Relaxed point defects in ZnGe2I6 (Fdd2)

Each is one defect in a periodic cell, named by the atoms that it adds and removes. Nearby atoms may have rearranged, and its site needn't be the most stable one. Unless it was free, the lattice is the bulk crystal's, which may come from another functional.

Te in place of one I atom (Ge12I35TeZn6, charge -1), loosely relaxed in r2SCAN+rVV10:
54
Lattice="0 0 12.1489 -12.6774 0 6.0744 0 -12.7286 6.0744" pbc="T T T"
I -0.056 -6.327 4.58
I -4.17 -2.181 4.577
I -0.039 -2.145 4.616
Ge -4.03 -10.535 7.41
I -2.008 -12.698 7.543
Ge -0.157 -2.255 7.462
Ge -8.75 -2.019 7.454
I -6.404 -8.624 7.644
I -6.234 -4.266 7.591
I -10.67 -4.145 7.633
I -2.167 -0.037 7.628
I -2.1 -8.498 7.651
I -2.149 -4.223 7.65
Zn -6.28 -6.425 8.991
Ge -10.729 -4.126 10.426
Ge -10.399 -8.62 10.475
Ge -1.959 -8.601 10.485
Ge -2.272 -4.118 10.487
I -4.31 -10.553 10.641
I -8.352 -2.204 10.643
I -8.501 -10.661 10.654
I -8.361 -6.422 10.651
I -4.25 -6.337 10.698
I -4.282 -2.168 10.679
Zn -8.468 -0.003 12.024
Zn -12.395 -12.68 12.118
Zn -4.243 -12.727 12.066
Ge -8.533 -10.72 13.515
Ge -4.399 -2.227 13.525
I -6.275 -12.701 13.739
I -10.696 -8.57 13.662
I -2.164 -8.548 13.681
I -10.492 -4.199 13.66
I -6.363 -4.203 13.746
I -2.056 -4.183 13.671
I -6.4 -0.025 13.681
I -6.261 -8.461 13.772
Te -10.524 -12.682 13.865
Zn -10.549 -6.385 15.07
Zn -2.139 -6.36 15.099
Ge -6.138 -8.561 16.458
Ge -6.549 -4.102 16.628
I -4.156 -10.564 16.731
I -8.486 -10.541 16.699
I -0.058 -10.541 16.69
I -12.623 -6.398 16.727
I -12.615 -2.139 16.704
I -8.497 -2.098 16.738
I -12.643 -10.579 16.759
I -4.145 -6.367 16.779
I -8.538 -6.33 16.766
Ge -12.503 -10.478 19.594
I -10.524 -12.714 19.752
I -10.525 -8.507 19.777

Te in place of one I atom (Ge12I35TeZn6, charge +1), relaxed in r2SCAN+rVV10:
54
Lattice="0 0 12.1489 -12.6774 0 6.0744 0 -12.7286 6.0744" pbc="T T T"
I -4.161 -2.173 4.587
I -0.026 -2.168 4.571
Ge -8.549 -2.18 7.288
Ge -0.172 -2.271 7.449
Ge -4.009 -10.515 7.49
I -1.929 -12.707 7.647
I -2.07 -8.49 7.638
I -6.254 -4.241 7.596
I -2.167 -4.233 7.637
I -10.653 -4.033 7.614
I -2.146 -0.027 7.613
I -6.407 -8.633 7.676
Zn -6.332 -6.399 9.034
Ge -10.68 -8.471 10.447
Ge -1.936 -8.564 10.46
Ge -2.301 -4.138 10.477
Ge -10.637 -4.032 10.453
I -8.366 -2.12 10.548
I -4.366 -10.519 10.669
I -8.403 -6.497 10.672
I -12.67 -6.354 10.657
I -4.293 -6.345 10.708
I -4.273 -2.146 10.7
I -8.987 -11.239 11.028
Zn -4.226 -12.708 12.061
Zn -8.42 -0.031 12.074
Te -10.337 -12.507 13.079
Ge -4.392 -2.259 13.536
I -2.213 -8.589 13.639
I -10.587 -8.537 13.709
I -10.479 -4.19 13.652
I -6.352 -4.237 13.697
I -2.024 -4.202 13.686
I -6.408 -0.033 13.744
I -6.221 -12.693 13.798
I -6.226 -8.416 13.826
Ge -8.174 -10.383 13.97
Zn -2.082 -6.419 15.027
Zn -10.537 -6.349 15.112
I -0.285 -10.43 16.622
Ge -6.442 -4.215 16.554
I -8.473 -2.305 16.644
I -12.629 -10.578 16.701
Ge -6.049 -8.494 16.675
I -12.643 -2.175 16.651
I -4.22 -10.595 16.796
I -8.513 -10.451 16.833
I -12.609 -6.387 16.754
I -4.032 -6.404 16.808
I -8.512 -6.344 16.804
Zn -0.064 -12.659 17.971
Ge -12.55 -10.515 19.524
I -10.532 -12.712 19.707
I -10.567 -8.475 19.804

Te in place of one I atom (Ge12I35TeZn6, atomic moments summing to 0.7 μB), relaxed in r2SCAN+rVV10:
54
Lattice="0 0 12.1489 -12.6774 0 6.0744 0 -12.7286 6.0744" pbc="T T T"
I -0.065 -6.325 4.645
I -4.17 -2.23 4.552
I -0.047 -2.135 4.603
Zn -4.265 -0.051 5.984
Ge -8.591 -2.24 7.433
Ge -0.19 -2.225 7.441
Ge -4.057 -10.497 7.462
I -2.043 -12.683 7.623
I -6.441 -8.592 7.638
I -2.12 -8.474 7.634
I -10.595 -4.234 7.649
I -6.291 -4.237 7.594
I -2.182 -4.192 7.644
I -10.623 -0.061 7.625
I -6.263 -0.041 7.642
I -2.137 -0.024 7.585
Zn -6.337 -6.409 9.023
Ge -1.903 -8.541 10.464
Ge -10.747 -4.107 10.489
Ge -2.287 -4.128 10.478
I -8.388 -2.179 10.628
I -4.267 -10.574 10.652
Ge -10.353 -8.605 10.694
I -8.389 -6.418 10.724
I -4.288 -6.334 10.684
I -4.258 -2.143 10.684
I -8.445 -10.559 10.754
Zn -8.439 -0.001 12.043
Te -10.714 -8.698 13.502
Ge -4.389 -2.242 13.524
Ge -8.424 -10.369 13.594
I -10.502 -4.204 13.65
I -6.334 -8.488 13.746
I -2.167 -8.536 13.667
I -6.382 -4.213 13.71
I -2.024 -4.19 13.666
I -6.392 -0.032 13.709
Zn -10.514 -6.515 14.875
Zn -2.086 -6.364 15.094
Ge -6.534 -4.166 16.537
Ge -6.16 -8.572 16.571
I -12.59 -6.387 16.624
I -12.547 -10.491 16.706
I -0.044 -10.55 16.656
I -8.553 -6.358 16.68
I -4.163 -6.385 16.735
I -12.61 -2.188 16.704
I -8.491 -2.158 16.746
I -4.187 -10.571 16.761
I -8.528 -10.503 16.757
Zn -12.676 -0.001 18.112
Ge -12.467 -10.453 19.573
I -10.487 -12.682 19.781
I -10.551 -8.44 19.922

Te in place of one I atom (Ge12I35TeZn6, charge +3, atomic moments summing to 1.4 μB), loosely relaxed in r2SCAN+rVV10:
54
Lattice="0 0 12.1489 -12.6774 0 6.0744 0 -12.7286 6.0744" pbc="T T T"
I -2.088 -0.078 1.57
I -4.22 -2.168 4.535
I -0.082 -6.284 4.583
I -0.047 -2.079 4.628
Ge -0.15 -2.186 7.444
I -6.416 -8.598 7.501
I -6.208 -4.036 7.466
Ge -4.054 -10.453 7.551
I -2.083 -4.208 7.592
Ge -8.717 -2.047 7.573
I -2.176 -0.032 7.602
I -2.021 -8.55 7.657
I -10.67 -3.992 7.668
Zn -6.271 -6.337 8.814
I -8.503 -6.346 10.198
Ge -10.506 -8.545 10.401
Ge -2.225 -4.114 10.41
Ge -1.906 -8.544 10.494
I -4.304 -6.256 10.509
Ge -10.76 -4.047 10.513
I -4.32 -10.476 10.631
I -4.156 -2.01 10.606
I -8.455 -10.543 10.705
I -8.316 -2.209 10.7
Zn -4.214 -12.721 11.988
Ge -4.151 -2.014 13.377
Ge -8.423 -10.373 13.452
I -6.874 -6.227 13.627
I -2.066 -4.219 13.617
I -6.234 -12.404 13.732
Te -6.065 -8.813 13.746
I -2.244 -8.584 13.712
I -10.562 -8.433 13.71
I -10.321 -4.11 13.734
I -6.387 -0.044 13.734
I -10.663 -12.597 13.787
Zn -2.142 -6.375 15.087
Zn -10.491 -6.236 15.211
Ge -6.079 -8.633 16.639
I -8.482 -10.508 16.692
I -0.123 -10.525 16.73
I -12.536 -2.208 16.723
I -4.184 -10.56 16.809
I -12.636 -10.546 16.753
I -4.178 -6.432 16.819
I -12.611 -6.345 16.771
Ge -6.626 -4.093 16.841
I -8.506 -2.07 16.877
I -8.587 -6.345 17.079
Zn -12.63 -0.007 18.045
Zn -8.415 -12.693 18.114
Ge -12.525 -10.56 19.575
I -10.478 -12.658 19.787
I -10.583 -8.547 19.771

Te in place of one I atom (Ge12I35TeZn6, charge +2, atomic moments summing to 0.7 μB), loosely relaxed in r2SCAN+rVV10:
54
Lattice="0 0 12.1489 -12.6774 0 6.0744 0 -12.7286 6.0744" pbc="T T T"
I -2.082 -0.086 1.564
I -4.24 -2.183 4.531
I -0.063 -6.279 4.584
I -0.058 -2.091 4.625
Zn -4.196 -0.009 5.897
Ge -0.138 -2.176 7.444
Ge -4.104 -10.446 7.507
I -6.428 -8.634 7.548
I -6.217 -4.09 7.459
Ge -8.711 -2.026 7.532
I -2.042 -8.553 7.639
I -2.091 -4.193 7.599
I -2.18 -0.034 7.606
I -10.672 -3.969 7.666
Zn -6.284 -6.372 8.832
I -8.491 -6.366 10.267
Ge -10.48 -8.532 10.395
Ge -2.233 -4.111 10.406
Ge -1.933 -8.559 10.47
I -4.315 -6.258 10.536
Ge -10.741 -4.04 10.503
I -4.291 -10.496 10.618
I -4.174 -2.012 10.613
I -8.44 -10.535 10.685
I -8.312 -2.198 10.678
Ge -8.322 -10.265 13.43
Ge -4.139 -2.016 13.395
I -2.062 -4.211 13.626
I -6.232 -12.369 13.69
Te -6.021 -8.648 13.669
I -2.214 -8.548 13.691
I -10.548 -8.392 13.707
I -6.842 -6.025 13.716
I -10.335 -4.098 13.74
I -6.401 -0.055 13.719
I -10.639 -12.59 13.757
Zn -2.138 -6.362 15.106
Zn -10.482 -6.227 15.222
Ge -6.102 -8.608 16.566
I -12.645 -10.543 16.743
I -8.537 -10.502 16.682
I -0.13 -10.533 16.731
I -12.643 -6.341 16.74
I -12.559 -2.204 16.721
I -4.203 -10.556 16.774
I -4.147 -6.429 16.829
Ge -6.681 -4.224 16.818
I -8.508 -2.113 16.847
I -8.68 -6.315 17.18
Zn -8.421 -12.673 18.082
Zn -12.615 -0.007 18.059
Ge -12.532 -10.55 19.578
I -10.476 -12.658 19.769
I -10.59 -8.527 19.762
